Relaxed structures: amorphous SiO2/HfO2 with an oxide layer of 75% Al and 25% Mg

Each slab has the added oxide between SiO2 below and HfO2 above. Learned potentials melted, quenched and relaxed it. DFT then relaxed only its middle, for up to 12 steps.

A slab (Al6Hf24Mg2O107Si24), relaxed in r2SCAN:
163
Lattice="10.5 0 0 0 10.5 0 0 0 28" pbc="T T F"
O 8.038 7.598 5.066
O 9.515 9.741 5.089
O 1.297 8.131 5.152
O 1.598 0.231 5.316
O 1.614 5.299 5.269
O 8.597 4.931 5.452
O 6.602 9.758 5.545
O 2.584 2.646 5.566
Si 0.568 9.525 5.649
Si 8.099 9.102 5.696
O 4.185 0.449 6.027
Si 8.619 6.443 6.03
Si 1.216 6.733 5.993
Si 2.69 1.112 6.149
O 0.085 3.268 6.064
Si 1.607 3.85 6.074
O 10.165 6.702 6.432
Si 9.147 3.828 6.528
O 7.977 2.748 6.694
Si 5.559 10.349 6.685
O 2.138 6.81 7.328
O 8.351 9.051 7.308
O 0.426 9.484 7.276
O 6.371 1.012 7.432
O 7.773 6.522 7.403
O 2.039 4.202 7.592
O 2.243 1.185 7.718
O 9.152 0.88 7.894
Si 7.746 1.691 7.889
O 5.19 9.317 7.917
O 9.245 4.48 8.036
Si 9.56 9.828 8.064
Si 2.451 5.575 8.34
Si 8.066 5.465 8.584
O 4.051 5.562 8.586
O 6.657 4.666 8.663
O 4.421 1.084 9.278
Si 2.749 1.296 9.291
Si 5.438 5.579 9.347
O 7.193 1.96 9.426
Si 5.421 8.846 9.428
O 5.836 7.211 9.564
O 9.858 9.46 9.578
O 1.671 5.703 9.701
O 1.799 0.121 10.008
Si 5.892 1.098 10.025
O 2.593 2.66 10.078
O 6.385 10.009 10.078
O 8.442 5.924 10.165
O 3.995 9.04 10.189
Si 0.683 9.59 10.521
O 1.225 8.059 10.691
O 5.085 4.985 10.833
Si 1.795 6.587 11.019
Mg 3.934 3.219 11.271
O 3.373 6.913 11.442
O 5.538 1.803 11.455
Si 3.865 8.536 11.712
Si 8.468 6.296 11.794
O 8.79 7.888 11.921
Al 5.137 6.397 11.966
O 0.011 9.975 11.955
O 1.209 5.693 12.163
O 5.302 8.122 12.264
O 6.932 6.022 12.41
O 2.853 9.239 12.697
Si 9.656 8.917 12.842
O 9.305 5.544 12.97
Al 5.653 2.144 13.192
O 3.883 2.753 13.234
O 6.612 3.594 13.386
O 4.873 5.63 13.575
O 0.295 7.983 13.594
Al 0.499 6.154 13.669
Si 6.432 5.113 13.766
Al 1.995 8.445 13.987
O 8.844 9.71 13.958
O 6.525 1.062 14.214
O 2.355 6.762 14.292
Si 3.07 2.761 14.704
Mg 8.926 4.506 14.924
Al 3.681 5.838 14.935
Hf 8.201 0.709 15.04
O 1.494 2.531 14.985
O 9.172 2.436 15.116
O 7.1 5.446 15.18
O 0.137 5.528 15.23
O 1.949 9.635 15.226
O 3.761 1.385 15.284
O 3.543 4.146 15.416
Si 3.264 10.433 15.795
O 4.562 9.494 15.858
O 4.61 6.633 16.149
Hf 0.148 2.521 16.553
O 7.599 0.143 16.882
O 10.23 0.481 16.869
O 9.384 4.26 16.888
O 9.866 7.698 17.107
O 2.496 0.25 17.225
Hf 6.014 5.773 17.181
Hf 0.398 5.859 17.236
O 1.888 7.452 17.181
O 7.007 7.565 17.235
O 6.663 3.791 17.346
O 1.436 4.013 17.325
Hf 5.921 9.351 17.344
Hf 0.749 9.248 17.481
O 5.295 0.743 17.813
Al 5.908 2.368 18.038
O 9.624 2.336 18.512
O 4.307 5.607 18.458
Hf 8.682 0.51 18.65
O 4.455 8.957 18.635
O 4.349 2.712 18.673
Hf 2.858 4.042 18.735
Hf 8.414 4.035 18.651
Hf 3.196 7.382 18.695
Hf 8.505 7.586 18.682
Hf 3.5 0.724 18.849
O 9.602 5.788 18.837
O 9.766 9.352 18.927
O 7.107 5.773 19.084
O 7.207 9.333 19.146
O 2.013 2.155 19.221
O 7.199 2.154 19.202
O 1.817 5.805 19.2
O 1.907 9.199 19.173
O 3.072 0.498 20.824
O 8.322 0.498 20.829
O 3.069 3.998 20.826
O 8.322 3.998 20.83
O 3.072 7.498 20.823
O 8.323 7.497 20.829
O 0.543 0.498 21.017
O 5.794 0.498 21.021
O 0.542 3.999 21.021
O 5.792 3.996 21.02
O 0.543 7.498 21.02
O 5.796 7.497 21.02
Hf 1.658 2.249 21.308
Hf 6.909 2.248 21.313
Hf 1.657 5.749 21.307
Hf 6.909 5.746 21.311
Hf 1.659 9.248 21.305
Hf 6.91 9.247 21.31
Hf 4.322 0.496 22.41
Hf 9.575 0.496 22.412
Hf 4.321 3.995 22.411
Hf 9.572 3.997 22.415
Hf 4.322 7.496 22.408
Hf 9.573 7.498 22.413
O 0.22 2.246 22.834
O 3.026 2.249 22.783
O 5.469 2.247 22.838
O 8.278 2.25 22.788
O 0.219 5.748 22.835
O 5.467 5.745 22.833
O 8.276 5.749 22.787
O 3.026 5.752 22.782
O 0.22 9.248 22.833
O 5.469 9.246 22.833
O 3.027 9.251 22.78
O 8.278 9.25 22.786

A slab (Al6Hf24Mg2O107Si24), relaxed in r2SCAN:
163
Lattice="10.5 0 0 0 10.5 0 0 0 28" pbc="T T F"
O 3.55 8.438 5.005
O 6.117 7.909 5.066
O 8.722 7.001 5.237
O 0.806 8.001 5.199
O 2.307 5.9 5.446
Si 2.321 7.546 5.627
O 5.354 0.035 5.664
O 6.654 5.325 5.707
Si 4.986 8.916 5.691
Si 7.18 6.887 5.797
O 6.625 2.439 6.068
Si 10.06 7.42 6.103
O 7.717 10.283 6.533
Si 6.469 0.862 6.589
O 0.992 3.598 6.64
Si 6.401 3.985 6.65
Si 1.484 5.181 6.694
O 0.138 6.085 6.864
O 4.889 4.062 7.219
O 2.421 7.739 7.242
O 9.618 8.591 7.155
O 7.299 7.582 7.283
O 4.834 8.659 7.298
Si 8.091 9.01 7.52
O 7.447 4.266 7.849
O 2.571 5.163 7.92
Si 1.266 2.675 7.975
O 0.709 1.144 8.087
Si 3.432 8.661 8.092
O 2.777 10.134 8.085
O 6.251 1.048 8.214
O 2.889 2.609 8.166
Si 3.678 4.028 8.286
Si 1.489 0.023 9.032
O 8.098 9.771 8.97
Si 7.439 0.794 9.268
O 8.283 2.164 9.335
O 0.699 3.474 9.28
Si 7.848 3.782 9.358
O 0.735 9.186 9.51
O 3.671 8.177 9.614
O 4.156 4.277 9.79
O 9.044 4.709 9.855
O 1.955 0.839 10.372
O 6.642 3.936 10.427
Si 0.066 4.462 10.402
O 0.865 5.855 10.548
O 6.86 0.325 10.683
O 6.073 7.895 10.722
Mg 7.692 8.792 10.779
Si 4.609 8.389 10.941
Si 5.124 3.755 10.964
Hf 0.556 7.842 11.108
O 4.947 2.159 11.232
O 9.252 8.071 11.422
O 4.595 10.014 11.447
Si 5.612 0.769 11.682
O 10.403 3.703 11.846
Si 1.636 0.483 11.93
O 1.628 9.349 12.093
O 3.741 7.838 12.201
O 0.2 1.141 12.306
O 4.676 4.633 12.256
Mg 2.77 6.197 12.655
O 2.808 0.729 12.993
O 6.543 0.905 12.972
Si 10.278 2.55 12.982
O 1.019 6.976 13.014
Al 3.287 9.468 13.123
O 8.763 2.299 13.56
Si 7.262 1.885 14.046
O 4.874 9.742 14.09
O 0.785 2.904 14.191
Hf 4.864 4.459 14.249
O 6.326 3.114 14.306
O 9.696 8.933 14.323
Al 10.479 7.333 14.372
O 3.412 5.899 14.455
O 9.15 6.155 14.526
O 3.473 3.102 14.631
O 2.785 8.757 14.85
O 6.417 5.614 14.974
Si 2.013 2.906 15.266
Si 7.797 6.322 15.303
O 7.33 0.906 15.381
Si 4.256 9.241 15.448
Hf 8.381 9.656 15.449
O 7.351 7.928 15.462
Al 2.705 7.024 15.584
O 0.909 7.248 15.908
O 4.682 7.794 16.073
O 1.875 1.568 16.23
O 1.792 4.136 16.286
O 4.422 10.206 16.783
O 9.608 10.218 16.918
O 7.98 6.174 17.002
O 4.928 2.742 17.31
O 2.73 6.485 17.311
Hf 6.232 7.551 17.317
O 7.114 9.559 17.368
Hf 6.091 0.972 17.46
O 7.329 2.685 17.503
Hf 0.837 0.648 17.61
O 1.794 9.35 17.59
O 5.532 5.681 17.705
Al 1.041 4.262 17.797
Al 1.114 7.471 17.768
O 10.481 2.85 17.966
Al 6.153 4.022 18.097
O 0.203 5.721 18.215
O 9.98 8.017 18.524
Hf 3.459 9.532 18.748
Hf 8.882 6.219 18.798
O 4.777 7.954 18.773
Hf 8.707 9.579 18.77
Hf 8.778 2.412 18.874
Hf 3.679 2.548 18.874
Hf 3.834 6.048 18.875
O 4.762 0.753 19.007
O 2.284 4.192 19.114
O 9.936 0.675 19.183
O 7.406 0.812 19.212
O 2.222 0.918 19.176
O 7.719 4.381 19.234
O 7.503 7.743 19.222
O 4.872 4.115 19.408
O 2.237 7.704 19.362
O 3.397 2.546 20.935
O 8.646 2.543 20.933
O 3.398 6.035 20.933
O 8.647 6.04 20.933
O 3.401 9.535 20.929
O 8.653 9.537 20.933
O 0.867 2.538 21.124
O 6.118 2.54 21.127
O 0.868 6.037 21.124
O 6.119 6.038 21.13
O 0.873 9.538 21.132
O 6.123 9.536 21.122
Hf 1.984 0.79 21.414
Hf 7.236 0.79 21.41
Hf 1.988 4.289 21.416
Hf 7.237 4.289 21.416
Hf 1.987 7.787 21.411
Hf 7.239 7.787 21.415
Hf 4.649 2.538 22.52
Hf 9.899 2.538 22.518
Hf 4.65 6.036 22.521
Hf 9.901 6.037 22.519
Hf 4.652 9.536 22.513
Hf 9.9 9.537 22.52
O 0.543 0.79 22.943
O 3.353 0.79 22.885
O 5.794 0.785 22.935
O 8.601 0.792 22.886
O 0.548 4.286 22.942
O 3.354 4.295 22.894
O 5.798 4.285 22.945
O 8.605 4.295 22.891
O 0.549 7.785 22.941
O 3.357 7.788 22.884
O 5.799 7.79 22.942
O 8.607 7.79 22.89

A slab (Al6Hf24Mg2O107Si24), relaxed in r2SCAN:
163
Lattice="10.5 0 0 0 10.5 0 0 0 28" pbc="T T F"
O 10.174 3.996 5.165
O 0.719 6.55 5.233
O 10.313 9.225 5.326
O 7.575 3.194 5.467
O 2.319 4.42 5.544
O 6.128 1.006 5.643
O 9.475 1.37 5.557
O 4.923 3.544 5.818
Si 0.816 5 5.798
Si 9.132 2.937 5.874
Si 0.765 8.012 5.937
O 2.261 8.677 5.997
Si 6.217 2.586 6.144
O 4.152 6.164 6.086
Si 10.264 0.127 6.21
O 5.412 8.695 6.22
Si 3.755 4.588 6.317
O 3.888 0.28 6.397
O 1.303 0.606 6.426
Si 5.433 10.312 6.538
Si 2.505 10.096 6.799
Si 4.936 7.294 6.963
O 0.504 5.069 7.396
O 6.242 6.45 7.41
O 9.269 3.171 7.478
O 0.287 7.834 7.481
O 9.679 10.195 7.673
O 6.409 2.52 7.77
O 8.171 8.088 7.831
O 3.454 4.271 7.88
O 6.099 10.469 8.02
Si 9.619 8.668 8.231
Si 9.75 4.507 8.263
O 4.032 7.667 8.267
O 8.523 5.543 8.389
Si 7.463 6.754 8.402
O 2.544 9.824 8.391
Si 6.594 1.3 8.831
Si 2.842 4.839 9.297
Si 3.314 8.73 9.305
O 1.703 6.008 9.458
O 8.047 0.905 9.563
O 10.088 8.151 9.719
O 10.158 4.317 9.801
O 6.66 6.831 9.846
O 2.152 3.497 9.951
O 4.189 5.374 10.049
O 5.743 1.824 10.097
O 10.353 1.902 10.336
Si 0.921 7.247 10.265
O 2.169 8.256 10.326
O 4.439 9.27 10.298
O 6.605 4.339 10.399
Si 5.709 5.676 10.515
Si 0.654 3.287 10.552
Si 8.916 1.348 10.911
Si 6.361 2.906 11.135
O 7.848 2.395 11.636
O 0.409 6.786 11.699
Si 4.632 9.585 11.882
O 9.476 0.371 12.088
O 4.29 0.617 12.115
O 0.772 3.529 12.149
O 5.452 6.166 12.078
O 5.2 3.232 12.207
O 6.13 9.079 12.184
O 8.08 6.676 12.732
Al 6.53 7.51 12.709
Al 9.754 7.217 12.887
O 3.637 8.819 12.978
O 2.63 5.261 13.271
Si 1.791 3.874 13.354
Hf 4.594 4.67 13.412
O 1.306 9.973 13.447
Al 4.14 1.502 13.541
O 3.032 2.853 13.54
Si 10.16 10.232 13.467
O 9.511 8.782 13.559
O 6.611 4.58 14.048
Si 2.682 9.451 14.135
O 5.603 1.794 14.384
O 9.962 6.263 14.377
O 6.313 7.34 14.434
O 9.873 0.707 14.731
O 0.791 3.85 14.659
Hf 7.867 5.954 14.749
O 3.386 0.33 14.835
Mg 9.71 2.599 15.042
O 4.567 4.295 15.429
Al 0.593 5.45 15.4
O 2.652 8.405 15.372
Hf 6.505 3.041 15.47
O 8.508 4.144 15.596
O 7.891 1.72 15.927
Mg 6.307 8.305 16.042
O 2.164 5.723 16.202
Al 2.95 7.274 16.632
O 7.166 6.468 16.68
O 10.447 9.544 16.82
Hf 8.954 0.386 16.946
Hf 3.826 0.75 16.898
O 2.621 2.505 16.899
O 10.173 5.547 16.906
O 5.249 2.31 17.009
O 4.984 9.543 16.986
O 10.149 2.597 17.06
Hf 3.502 4.317 17.119
O 7.619 9.368 17.06
Al 9.069 4.125 17.345
O 4.386 6.39 17.272
O 7.303 4.034 17.93
O 2.195 0.399 18.068
O 1.984 7.646 18.067
Hf 1.142 2.3 18.343
Hf 6.116 5.975 18.256
O 7.473 0.93 18.506
O 1.867 4.274 18.511
Hf 0.807 9.34 18.474
Hf 0.674 5.988 18.57
Hf 6.296 9.714 18.559
Hf 6.284 2.478 18.74
O 4.811 4.253 18.804
O 10.168 0.681 18.854
O 4.848 0.778 18.92
O 9.775 4.372 18.98
O 10.074 7.702 18.976
O 5.995 7.777 19.006
O 2.869 2.508 20.496
O 8.12 2.511 20.501
O 2.861 5.994 20.499
O 8.111 5.995 20.501
O 2.868 9.498 20.498
O 8.12 9.498 20.499
O 0.144 2.5 20.691
O 5.394 2.504 20.694
O 0.137 5.997 20.695
O 5.387 6.003 20.7
O 0.144 9.495 20.687
O 5.39 9.499 20.694
Hf 9.53 0.747 20.981
Hf 4.279 0.753 20.983
Hf 9.52 4.247 20.987
Hf 4.273 4.251 20.986
Hf 4.274 7.75 20.986
Hf 9.525 7.746 20.983
Hf 1.611 2.499 22.079
Hf 6.862 2.503 22.083
Hf 1.606 5.995 22.083
Hf 6.857 6 22.086
Hf 1.61 9.495 22.079
Hf 6.86 9.5 22.081
O 2.902 0.751 22.447
O 8.153 0.752 22.448
O 0.463 0.745 22.506
O 5.713 0.751 22.509
O 0.456 4.247 22.513
O 2.897 4.249 22.457
O 5.706 4.251 22.515
O 8.147 4.251 22.462
O 0.459 7.748 22.511
O 2.898 7.748 22.454
O 8.15 7.748 22.452
O 5.709 7.755 22.516

A slab (Al6Hf24Mg2O107Si24), relaxed in r2SCAN:
163
Lattice="10.5 0 0 0 10.5 0 0 0 28" pbc="T T F"
O 3.506 0.895 5.008
O 6.03 0.002 5.135
O 8.492 1.073 5.236
O 0.724 1.404 5.159
O 3.828 8.836 5.447
Si 4.524 10.298 5.671
Si 2.151 1.126 5.891
Si 9.848 1.529 6.016
O 1.508 7.546 6.009
Si 7.138 0.727 6.081
O 4.62 3.964 6.12
O 7.426 4.479 6.065
O 1.972 4.996 6.217
O 9.909 5.659 6.299
O 9.697 3.078 6.422
Si 2.565 8.672 6.492
O 1.912 10.171 6.613
O 6.497 2.115 6.652
Si 6.124 3.7 6.723
Si 0.924 6.165 6.683
O 2.488 2.455 6.787
Si 3.104 3.962 6.788
Si 8.919 4.444 6.77
O 4.598 0.019 7.309
O 9.974 0.565 7.329
O 7.571 10.186 7.265
O 3.237 8.404 7.966
Si 8.942 10.105 8.147
O 6.092 4.233 8.267
O 3.309 4.565 8.253
O 0.801 6.593 8.252
O 8.658 4.427 8.389
O 9.435 8.549 8.381
Si 4.135 9.627 8.594
Si 7.241 4.975 9.168
Si 10.357 7.524 9.173
O 6.797 6.564 9.312
O 5.505 8.942 9.251
O 8.845 0.282 9.593
Si 2.694 3.97 9.647
O 2.883 2.381 9.774
O 1.078 4.234 9.842
O 3.37 10.385 9.753
O 9.685 6.307 10.052
Si 6.331 7.887 10.204
O 0.664 8.44 10.222
O 0.914 0.696 10.306
Si 2.466 0.995 10.492
O 7.259 4.438 10.693
Si 0.324 5.345 10.729
Si 9.854 0.73 10.796
O 3.511 4.644 10.85
O 7.625 8.412 11.021
O 9.545 2.245 11.171
O 1.504 6.272 11.332
O 5.194 7.622 11.394
Si 1.187 7.842 11.645
O 2.971 0.945 12.043
O 9.616 10.232 12.026
O 10.066 4.852 12.106
O 2.384 8.591 12.24
Si 6.799 4.428 12.256
Al 8.776 8.755 12.292
O 5.346 3.702 12.397
Si 3.91 4.462 12.389
Al 9.453 3.224 12.529
O 10.257 7.616 12.574
O 6.562 5.964 12.832
Mg 3.795 9.655 12.795
Si 5.233 6.926 12.862
O 7.854 3.573 13.076
O 3.991 5.904 13.096
O 3.006 3.488 13.308
Al 3.521 1.789 13.481
Al 10.089 6.057 13.478
O 4.937 0.756 13.758
O 0.032 2.912 13.879
O 4.949 8.111 13.962
O 8.303 8.64 13.975
O 1.013 5.774 14.463
O 8.77 5.853 14.569
O 2.803 9.605 14.631
O 8.2 0.829 14.756
O 2.511 1.655 14.936
Mg 1.727 3.608 14.934
O 0.346 0.168 15.172
Hf 6.204 0.64 15.316
Hf 9.662 2.059 15.399
Al 4.061 8.661 15.427
Si 1.963 0.214 15.464
Hf 9.062 9.522 15.477
O 8.514 3.519 15.942
Si 8.514 5.118 15.968
O 5.822 2.213 16.323
Hf 1.322 6.406 16.274
O 5.059 9.76 16.333
O 2.516 4.837 16.507
O 3.008 7.65 16.491
O 0.614 2.881 16.597
O 7.471 9.888 16.624
O 7.202 5.495 16.835
O 9.92 5.58 16.829
O 10.243 8.555 16.908
O 2.305 10.416 17.033
O 9.535 0.901 17.467
Al 5.152 2.434 17.892
O 3.34 2.468 18
O 6.215 7.725 18.073
Hf 6.431 9.614 18.308
Hf 10.458 2.482 18.382
Hf 3.054 4.489 18.422
O 1.475 6.36 18.419
Hf 3.09 7.755 18.526
Hf 10.23 9.826 18.522
Hf 6.475 5.903 18.613
O 5.237 0.894 18.682
O 4.238 6.164 18.662
Hf 3.086 0.546 18.755
O 5.182 3.907 18.899
Hf 9.934 5.609 18.875
O 8.962 3.779 19.005
O 1.129 1.057 19.129
O 4.396 9.144 19.114
O 1.257 3.892 19.195
O 8.309 6.483 19.226
O 1.528 8.96 19.204
O 8.381 9.334 19.16
O 3.117 5.07 20.805
O 6.622 5.069 20.801
O 10.132 5.069 20.805
O 3.126 10.319 20.813
O 6.629 10.32 20.814
O 10.13 10.321 20.809
O 3.128 2.543 21.005
O 6.633 2.544 21.002
O 10.131 2.543 21.007
O 3.124 7.794 21.006
O 6.626 7.793 20.997
O 10.125 7.795 21
Hf 1.379 3.661 21.293
Hf 4.879 3.659 21.287
Hf 8.382 3.658 21.289
Hf 1.375 8.911 21.293
Hf 4.876 8.911 21.297
Hf 8.377 8.911 21.293
Hf 3.13 1.074 22.396
Hf 6.631 1.076 22.396
Hf 10.131 1.072 22.397
Hf 3.122 6.321 22.39
Hf 6.624 6.324 22.386
Hf 10.125 6.325 22.39
O 1.381 2.223 22.823
O 4.883 2.223 22.816
O 8.38 2.224 22.823
O 1.375 5.031 22.767
O 4.872 5.03 22.756
O 8.375 5.033 22.757
O 1.371 7.474 22.82
O 4.877 7.471 22.818
O 8.372 7.473 22.817
O 1.377 10.28 22.768
O 4.879 10.281 22.77
O 8.384 10.281 22.766

A slab (Al6Hf24Mg2O107Si24), relaxed in r2SCAN:
163
Lattice="10.5 0 0 0 10.5 0 0 0 28" pbc="T T F"
O 3.889 1.062 5.244
O 4.682 3.587 5.16
O 5.248 6.187 5.237
O 7.399 4.626 5.272
O 4.439 8.883 5.334
O 2.062 2.992 5.597
O 0.279 1.008 5.677
Si 5.783 4.693 5.655
O 9.86 3.636 5.848
Si 3.622 2.554 5.883
O 8.658 9.953 5.933
O 9.553 6.292 6.006
Si 5.192 7.603 6.032
Si 4.602 10.347 6.041
O 6.201 0.14 6.209
Si 0.587 2.57 6.169
Si 8.778 4.847 6.172
O 6.732 8.081 6.309
O 0.325 8.695 6.444
Si 10.162 10.208 6.474
Si 7.301 9.563 6.712
Si 10.303 7.266 7.097
O 5.727 4.439 7.248
O 4.367 7.405 7.402
O 3.867 2.398 7.503
O 4.069 10.345 7.587
O 8.222 4.952 7.719
O 1.017 6.368 7.713
O 0.714 2.523 7.784
O 10.142 0.188 8.028
O 9.318 7.638 8.342
O 7.586 9.566 8.314
Si 6.739 4.906 8.405
Si 4.22 1.172 8.528
O 5.936 1.426 8.707
Si 10.347 1.604 8.795
Si 4.479 6.776 8.876
O 3.261 5.665 8.974
O 6.002 6.2 9.024
O 8.729 2.008 9.126
Si 1.688 6.078 9.186
Si 8.546 8.684 9.297
O 6.809 3.752 9.535
Si 7.136 2.147 9.56
O 3.758 1.311 10.042
O 0.673 5.085 9.988
O 4.202 7.956 9.952
O 2.01 9.644 10.067
O 0.536 1.229 10.193
O 9.659 9.44 10.212
O 1.737 7.249 10.285
O 7.54 7.895 10.284
Si 0.588 10.141 10.631
O 8.709 5.583 10.845
Si 2.83 8.378 10.753
O 6.684 1.714 11.117
Al 4.864 1.915 11.242
Si 10.264 5.394 11.301
Si 7.515 6.623 11.275
O 6.185 5.84 11.648
O 4.52 3.519 11.912
O 0.009 4.098 12.211
O 0.574 9.944 12.25
O 3.081 8.594 12.292
O 10.471 6.662 12.355
O 9.566 1.745 12.619
Al 5.789 4.512 12.647
O 7.931 7.3 12.711
O 4.832 1.271 12.895
O 1.807 2.245 12.995
Si 0.277 2.743 12.995
O 8.021 10.166 13.028
Al 9.697 0.079 13.135
Hf 6.882 1.239 13.41
O 7.079 3.515 13.451
Si 9.318 6.903 13.491
Mg 2.109 9.509 13.636
Hf 3.645 2.799 13.798
O 4.701 4.773 14.077
Mg 6.991 8.549 14.084
O 9.087 5.538 14.294
O 9.293 8.2 14.454
O 6.026 10.231 14.549
O 10.427 2.99 14.632
O 0.074 0.135 14.687
O 2.994 0.45 14.906
Hf 8.567 3.739 14.905
O 5.981 7.016 14.889
O 7.892 1.76 15.219
Si 4.889 5.936 15.241
O 1.301 7.894 15.201
Al 4.688 0.446 15.412
O 5.021 2.232 15.356
O 2.563 3.177 15.378
O 3.398 6.474 15.564
Hf 1.331 1.668 15.752
Hf 10.284 9.089 15.974
Si 2.033 6.891 16.263
O 5.25 5.025 16.639
O 8.849 4.551 16.773
O 1.238 5.505 16.763
O 8.504 9.704 16.809
Al 5.004 3.194 16.887
O 1.206 10.332 16.884
O 5.38 0.125 17.022
Hf 7.408 0.97 17.076
Al 10.081 5.724 17.395
O 9.648 7.426 17.42
O 0.92 2.567 17.455
O 6.586 2.806 17.577
O 1.941 7.726 17.66
O 4.522 7.715 17.702
O 3.617 2.957 17.89
O 8.833 1.8 18.107
Hf 2.012 3.913 18.344
Hf 5.279 6.087 18.486
Hf 5.263 9.291 18.529
Hf 8.359 3.623 18.561
Hf 8.505 8.69 18.623
Hf 1.703 9.4 18.562
O 6.776 7.69 18.735
O 10.259 4.852 18.936
O 3.468 5.353 19.041
O 7.081 10.274 18.973
O 6.941 5.025 19.07
O 10.309 9.763 19.084
O 3.473 10.157 19.055
O 1.673 3.719 20.679
O 5.172 3.719 20.678
O 8.667 3.721 20.681
O 1.682 8.97 20.675
O 5.184 8.969 20.68
O 8.678 8.971 20.676
O 1.675 0.999 20.869
O 5.176 0.997 20.876
O 8.675 1.001 20.872
O 1.676 6.248 20.873
O 5.178 6.248 20.875
O 8.677 6.249 20.874
Hf 3.426 5.135 21.16
Hf 6.926 5.134 21.163
Hf 10.425 5.135 21.162
Hf 3.425 10.385 21.159
Hf 6.926 10.384 21.162
Hf 10.425 10.386 21.154
Hf 1.673 2.47 22.262
Hf 5.173 2.472 22.264
Hf 8.672 2.471 22.266
Hf 1.679 7.723 22.261
Hf 5.181 7.722 22.265
Hf 8.679 7.722 22.262
O 3.421 3.769 22.636
O 6.916 3.766 22.639
O 10.418 3.766 22.635
O 3.43 9.02 22.636
O 6.932 9.018 22.638
O 10.428 9.018 22.628
O 3.42 1.327 22.684
O 6.924 1.324 22.69
O 10.425 1.323 22.686
O 3.428 6.578 22.684
O 6.93 6.574 22.69
O 10.43 6.576 22.689

A slab (Al6Hf24Mg2O107Si24), relaxed in r2SCAN:
163
Lattice="10.5 0 0 0 10.5 0 0 0 28" pbc="T T F"
O 6.951 3.549 5.089
O 6.337 0.711 5.159
O 8.089 6.135 5.415
O 4.456 2.57 5.46
O 9.718 8.455 5.472
Si 6.037 2.273 5.601
O 7.079 8.586 5.641
O 1.895 8.942 5.623
O 0.237 0.528 5.766
Si 8.378 7.651 6.007
O 2.039 2.406 6.096
Si 7.242 4.876 6.061
Si 0.393 9.435 6.065
O 4.548 9.423 6.131
Si 6.135 9.835 6.08
O 3.613 6.975 6.151
O 5.799 5.492 6.455
Si 3.227 8.515 6.478
O 9.952 2.892 6.587
Si 0.662 1.818 6.672
Si 3.451 2.865 6.715
O 3.433 4.455 6.997
Si 4.321 5.8 7.021
O 6.229 2.314 7.198
O 8.01 4.345 7.406
O 8.595 7.397 7.594
O 6.647 10.227 7.578
O 0.296 9.447 7.678
Si 8.977 3.139 7.87
O 3.767 2.085 8.133
O 2.76 8.645 8.052
Si 6.831 1.205 8.199
O 0.946 1.65 8.283
O 8.358 1.677 8.301
O 4.397 6.359 8.518
Si 1.286 8.733 8.74
O 0.512 7.299 8.916
Si 9.374 7.496 9.015
O 9.846 3.579 9.142
O 5.943 1.343 9.53
Si 0.61 2.645 9.545
Si 4.34 1.59 9.591
O 1.816 3.666 9.867
O 9.226 8.913 9.88
O 8.784 6.318 9.954
O 3.634 0.245 10.115
Si 4.157 6.618 10.097
O 1.575 9.302 10.198
O 4.138 8.235 10.33
O 2.611 6.152 10.356
Si 3.097 9.365 10.781
O 0.226 1.807 10.856
O 4.153 2.524 10.94
Si 1.814 4.899 10.938
O 5.17 5.982 11.128
O 0.297 5.261 11.326
Si 9.423 6.068 11.425
Si 9.4 9.069 11.508
O 9.74 7.56 12.049
O 7.934 9.484 12.094
O 10.466 10.131 12.167
Si 0.57 1.154 12.285
O 2.48 4.407 12.301
O 8.384 5.221 12.341
Si 3.741 1.873 12.356
O 2.921 9.297 12.377
O 2.211 1.373 12.487
Mg 5.521 6.598 12.847
O 4.806 0.718 12.927
O 10.388 1.896 13.544
O 5.284 8.44 13.64
Al 4.083 9.659 13.558
O 4.123 2.855 13.68
Al 3.152 4.336 13.818
Hf 7.269 8.97 13.824
Si 8.157 5.509 13.943
O 7.237 6.881 13.89
O 4.414 5.536 14.22
O 9.655 5.8 14.528
O 7.356 4.385 14.771
O 8.91 8.89 14.832
O 6.726 0.183 14.982
Hf 5.245 1.565 14.958
O 1.888 4.138 15.04
O 3.925 0.049 15.167
O 1.12 0.199 15.174
Al 0.002 1.773 15.27
Al 0.217 4.729 15.278
O 3.197 7.446 15.534
Al 10.246 9.655 15.483
Si 4.328 6.308 15.63
O 9.82 3.329 15.858
O 9.412 0.655 16.285
O 3.821 2.301 16.474
O 5.704 6.397 16.538
Hf 2.578 0.485 16.632
Mg 7.886 3.882 16.555
O 6.417 2.003 16.742
O 0.439 8.619 16.73
O 3.569 5.322 16.755
O 1.195 2.038 16.875
O 0.806 5.49 16.888
O 5.953 8.976 16.983
Hf 7.384 0.036 17.095
Hf 2.263 3.768 17.202
Hf 2.031 7.354 17.208
Al 7.086 7.388 17.369
O 2.837 9.171 17.396
O 8.303 6.022 17.469
O 8.302 8.698 17.628
Hf 10.094 1.955 18.334
Hf 5.035 2.177 18.341
O 8.899 3.572 18.333
O 3.75 0.585 18.389
Hf 9.88 5.349 18.433
Hf 4.598 9.137 18.446
Hf 4.87 5.534 18.453
Hf 10.04 9.21 18.483
O 3.552 7.186 18.596
O 8.787 0.463 18.654
O 3.639 3.746 18.658
O 0.863 0.259 18.811
O 6.167 0.315 18.82
O 0.918 3.772 18.83
O 6.147 3.933 18.803
O 6.167 7.211 18.915
O 0.583 7.287 18.872
O 10.22 2.05 20.511
O 4.968 2.05 20.517
O 4.969 5.55 20.518
O 10.22 5.551 20.512
O 4.97 9.049 20.517
O 10.22 9.049 20.513
O 2.247 2.045 20.712
O 7.495 2.045 20.713
O 2.247 5.545 20.711
O 7.496 5.546 20.712
O 2.248 9.045 20.709
O 7.498 9.044 20.713
Hf 1.135 0.295 20.996
Hf 6.384 0.294 21.002
Hf 1.135 3.795 20.995
Hf 6.383 3.795 21.001
Hf 1.134 7.295 20.995
Hf 6.384 7.295 21.001
Hf 3.72 2.044 22.102
Hf 8.972 2.044 22.096
Hf 3.719 5.544 22.101
Hf 8.971 5.545 22.098
Hf 3.719 9.043 22.1
Hf 8.972 9.043 22.099
O 2.575 0.294 22.524
O 5.015 0.297 22.474
O 7.827 0.294 22.525
O 10.267 0.299 22.469
O 2.574 3.796 22.523
O 5.016 3.797 22.475
O 7.827 3.795 22.523
O 10.267 3.796 22.468
O 2.574 7.295 22.522
O 5.015 7.298 22.475
O 7.826 7.294 22.526
O 10.268 7.298 22.47
